Relaxed structures: P63/mmc Ru(0001) on P6422 TaSi2(0001)

3 cells of Ru(0001) on 1 of TaSi2(0001), with [01-10] along [11-20]; the film is strained by +2.0% and +2.0% in the plane and −0.8% along its normal. The learned potential PET-MAD placed the film on the substrate, for up to three pairs of terminations. DFT then relaxed up to 6 Å on each side of the interface, with the rest of the substrate held and the rest of the film rigid, and the same atoms of each slab alone.

The interface (Ru18Si12Ta6), relaxed in r2SCAN+rVV10:
36
Lattice="4.7672 0 0 -2.3836 4.1285 0 0 0 38.4" pbc="T T F"
Si 3.607 0.728 7.483
Si -1.228 3.403 7.484
Ta 1.193 2.064 7.591
Ta 2.383 0 9.684
Si -0.001 1.307 9.688
Si 2.387 2.818 9.687
Si 1.14 0.665 11.855
Ta -1.192 2.064 11.851
Si 1.243 3.466 11.853
Si 3.619 0.661 14.045
Ta 1.192 2.062 14.034
Si -1.237 3.463 14.046
Si 0.015 1.285 16.212
Si 2.366 2.826 16.21
Ta 0 4.111 16.27
Ta -1.176 2.084 18.295
Si 1.219 0.731 18.558
Si 1.2 3.476 18.564
Ru 2.844 0.805 20.546
Ru 0.422 2.16 20.517
Ru -1.922 3.517 20.508
Ru 1.242 0.79 22.625
Ru -1.14 2.18 22.613
Ru 1.24 3.548 22.624
Ru 2.833 0.802 24.71
Ru 0.443 2.169 24.71
Ru -1.937 3.547 24.709
Ru 1.242 0.792 26.823
Ru -1.142 2.168 26.823
Ru 1.242 3.544 26.823
Ru 2.83 0.792 28.956
Ru 0.446 2.168 28.956
Ru -1.937 3.545 28.956
Ru 1.242 0.793 30.987
Ru -1.141 2.169 30.987
Ru 1.242 3.545 30.987

The strained slab of P63/mmc Ru(0001) alone (Ru18), relaxed in r2SCAN+rVV10:
18
Lattice="4.7672 0 0 -2.3836 4.1285 0 0 0 24" pbc="T T F"
Ru 2.832 0.765 6.811
Ru 0.449 2.141 6.811
Ru -1.935 3.518 6.811
Ru 1.246 0.769 8.825
Ru -1.138 2.145 8.825
Ru 1.246 3.522 8.825
Ru 2.833 0.766 10.931
Ru 0.449 2.142 10.931
Ru -1.934 3.519 10.931
Ru 1.247 0.771 13.046
Ru -1.137 2.147 13.046
Ru 1.247 3.523 13.046
Ru 2.835 0.771 15.179
Ru 0.451 2.147 15.179
Ru -1.933 3.524 15.179
Ru 1.247 0.772 17.21
Ru -1.137 2.148 17.21
Ru 1.247 3.524 17.21
